Relaxed surfaces of K2AgF4 (P21/c)

Miller indices refer to the conventional cell with roughly a = 3.8 Å, b = 10.1 Å, c = 6.4 Å, beta = 91.6°. A slab's termination, or an adsorbate's site, needn't be the most stable one. Unless it was free, the lattice is the bulk crystal's, which may come from another functional.

A (10-2) slab (10 Ag, 40 F and 20 K atoms, net moment 10 μB), relaxed in r2SCAN:
70
Lattice="9.7173 0 0 0 10.1218 0 0 0 26.9837" pbc="T T F"
K 7.873 6.973 7.84
K 3.014 8.21 7.84
F 5.321 7.125 8
F 0.462 8.058 8
F 1.982 0.419 8.503
F 6.84 4.642 8.503
Ag 4.824 5.189 8.648
F 2.776 5.631 8.636
F 7.635 9.552 8.636
Ag 9.683 9.994 8.648
F 9.2 1.818 9.17
K 6.609 1.962 9.178
K 1.751 3.099 9.178
F 4.341 3.243 9.17
K 1.117 6.845 10.306
K 5.976 8.338 10.306
F 8.232 7.004 10.445
F 3.374 8.179 10.445
F 4.87 0.574 10.911
F 0.012 4.487 10.911
Ag 2.833 0.003 11.011
Ag 7.691 5.058 11.011
F 5.65 5.631 11.133
F 0.792 9.552 11.133
F 2.27 1.94 11.559
F 7.129 3.121 11.559
K 9.388 1.844 11.784
K 4.53 3.217 11.784
K 3.957 6.908 12.75
K 8.816 8.275 12.75
F 1.355 6.991 12.93
F 6.214 8.192 12.93
F 7.696 0.544 13.425
F 2.837 4.517 13.425
Ag 5.654 0 13.492
Ag 0.796 5.061 13.492
F 8.471 5.605 13.559
F 3.613 9.578 13.559
F 5.095 1.93 14.053
F 0.236 3.131 14.053
K 2.493 1.847 14.233
K 7.351 3.214 14.233
K 6.779 6.905 15.2
K 1.92 8.277 15.2
F 4.18 7.001 15.424
F 9.039 8.182 15.424
F 0.799 0.57 15.851
F 5.658 4.491 15.851
Ag 3.617 5.063 15.972
Ag 8.476 10.119 15.972
F 1.579 5.635 16.072
F 6.438 9.548 16.072
F 7.935 1.943 16.539
F 3.076 3.118 16.539
K 5.333 1.784 16.678
K 0.474 3.277 16.678
F 6.967 6.879 17.813
K 9.558 7.023 17.805
K 4.699 8.159 17.805
F 2.109 8.304 17.813
Ag 1.625 0.128 18.335
F 3.674 0.57 18.348
F 8.533 4.491 18.348
Ag 6.484 4.933 18.335
F 4.468 5.48 18.48
F 9.327 9.702 18.48
F 1.129 2.064 18.984
F 5.988 2.997 18.984
K 8.294 1.912 19.144
K 3.436 3.149 19.144

A (11-1) slab (8 Ag, 32 F and 16 K atoms, net moment 8 μB), relaxed in r2SCAN:
56
Lattice="7.3178 0 0 -1.8318 10.6378 0 0 0 26.7948" pbc="T T F"
F -1.056 8.957 7.84
K -0.398 3.776 7.972
F 3.507 10.402 8.162
F 0.797 5.982 8.421
K 1.476 8.75 8.369
F 2.028 3.352 8.529
Ag 2.734 5.282 8.841
Ag 5.485 10.6 8.793
F 4.713 4.527 9.03
K 4.035 1.806 9.054
F 3.405 7.203 9.098
F 1.955 0.319 9.534
K 5.925 7.057 9.527
F 6.626 1.787 9.623
F 0.72 7.949 10.855
K 1.344 2.634 11.017
F 5.357 9.325 11.124
F 2.622 4.992 11.432
F 3.862 2.364 11.636
K 3.229 7.823 11.611
Ag 0.01 9.646 11.836
Ag 4.577 4.313 11.859
K 5.923 0.855 12.096
F 5.282 6.263 12.054
F 6.532 3.615 12.265
F 1.957 9.98 12.607
K 0.479 6.004 12.668
F 1.118 0.718 12.807
F 2.546 6.899 13.988
K 3.184 1.613 14.127
F -0.125 8.275 14.187
F 4.449 4.002 14.53
F 5.7 1.354 14.74
K 5.059 6.762 14.699
Ag 6.404 3.304 14.936
Ag 1.821 8.609 14.958
F -0.199 5.253 15.159
K -1.397 10.432 15.184
F 1.042 2.625 15.363
F 3.793 8.929 15.67
K 2.32 4.983 15.777
F 1.112 10.306 15.939
F 4.356 5.83 17.172
K 5.056 0.56 17.268
F 1.709 7.298 17.261
F 0.259 0.414 17.697
K -0.372 5.811 17.74
F 6.268 3.09 17.764
Ag 0.93 2.335 17.954
Ag 3.664 7.654 18.001
F 1.635 4.265 18.265
F 2.867 1.635 18.374
K 0.356 9.505 18.426
F 5.643 7.852 18.633
K 4.062 3.841 18.823
F 2.888 9.298 18.955

A (10-1) slab (8 Ag, 32 F and 16 K atoms, net moment 8 μB), relaxed in r2SCAN:
56
Lattice="7.3178 0 0 0 10.1218 0 0 0 28.2415" pbc="T T F"
F 2.613 5.534 8.03
K 1.459 3.326 8.142
F 5.39 6.915 8.063
Ag 4.606 5.065 8.466
K 0.571 7.018 8.625
F 3.887 3.123 8.811
F 6.575 4.371 8.885
F 7.214 9.646 9.453
K 5.864 1.81 9.758
F 2.485 8.227 9.82
Ag 1.805 0.011 10.163
K 5.022 8.257 10.24
F 1.108 1.976 10.354
F 3.763 0.572 10.725
F 4.468 5.585 11.071
F 7.129 6.967 11.228
K 3.18 3.235 11.38
Ag 6.42 5.055 11.66
K 2.325 6.864 12.003
F 5.697 3.129 12.054
F 1.044 4.503 12.285
F 1.697 9.605 12.717
F 4.378 8.199 12.903
K 0.434 1.863 13.001
Ag 3.672 0 13.307
K 6.886 8.265 13.58
F 2.958 1.929 13.687
F 5.627 0.535 13.93
F 6.275 5.596 14.312
F 1.627 6.99 14.555
K 5.017 3.204 14.661
Ag 0.912 5.061 14.935
K 4.15 6.924 15.24
F 0.207 3.138 15.338
F 2.888 4.544 15.524
F 3.541 9.564 15.956
K 2.259 1.803 16.239
F 6.205 8.19 16.187
Ag 5.483 10.116 16.582
K 1.404 8.296 16.861
F 4.774 1.906 17.013
F 0.116 0.524 17.17
F 0.821 5.633 17.516
F 3.476 7.037 17.887
K 6.881 3.196 18.002
Ag 2.779 5.072 18.078
F 2.1 3.166 18.422
K 6.038 6.87 18.484
F 4.688 4.586 18.788
F 0.697 8.184 19.431
F 5.327 9.432 19.357
K 4.013 1.957 19.617
Ag 7.296 0.004 19.776
K 3.125 8.387 20.1
F 1.972 0.473 20.211
F 6.512 1.854 20.178

A (11-2) slab (10 Ag, 40 F and 20 K atoms, net moment 10 μB), relaxed in r2SCAN with the first 26 atoms held:
70
Lattice="9.7173 0 0 -2.8271 10.4176 0 0 0 26.7106" pbc="T T F"
F 2.272 1.149 11.257
F -1.477 6.347 11.303
K 9.387 1.024 11.422
Ag 7.686 4.334 11.423
K 5.985 7.644 11.423
F 7.131 2.322 11.543
F 5.641 4.842 11.629
F 3.382 7.519 11.588
K 4.528 2.357 11.746
F 0.783 8.705 12.569
Ag 2.827 9.251 12.62
F 4.872 9.798 12.671
K 3.953 5.729 13.494
F 2.84 3.243 13.611
F 5.1 0.566 13.652
F 1.35 5.764 13.697
K 2.497 0.441 13.817
Ag 0.796 3.751 13.817
K -0.906 7.061 13.818
F 0.241 1.738 13.937
F 8.469 4.259 14.024
F 6.209 6.936 13.983
K 7.356 1.773 14.141
F 3.61 8.122 14.964
Ag 5.654 8.668 15.015
F -2.019 9.214 15.065
F 1.849 0.568 8.08
Ag 9.644 0.053 8.236
F 4.873 9.972 8.241
K -1.705 6.824 8.738
F 9.121 1.991 8.833
F 6.856 4.487 8.889
F 5.447 7.015 8.943
K 6.532 1.817 8.951
K 3.135 8.216 8.991
Ag 4.846 5.028 9.133
F 4.298 3.031 9.241
F 2.806 5.514 9.232
F 0.529 8.059 9.223
K 1.744 3.015 9.259
F -2.064 9.23 10.064
Ag 0.026 9.835 10.195
F 2.057 10.389 10.285
K 1.138 6.307 11.131
F 0.02 3.827 11.232
K 6.77 5.152 15.925
F 5.67 2.649 15.987
F 4.174 5.168 16.09
K 2.508 10.254 16.143
F 5.122 10.394 16.068
Ag 3.615 3.161 16.184
F 3.081 1.151 16.324
K 1.904 6.506 16.33
F 1.564 3.656 16.376
K 0.49 1.222 16.497
F -0.739 6.371 16.454
F 0.692 8.747 17.272
Ag -1.301 8.161 17.369
F 6.393 7.564 17.491
F 8.557 2.02 18.399
K -0.002 4.534 18.36
F -1.747 9.905 18.449
Ag 6.509 2.454 18.494
F 7.006 4.471 18.463
K 5.446 9.778 18.603
F 5.986 0.425 18.661
K 4.546 5.495 18.696
K 3.42 0.481 18.848
F 4.481 2.89 18.76
F 2.108 5.816 18.753
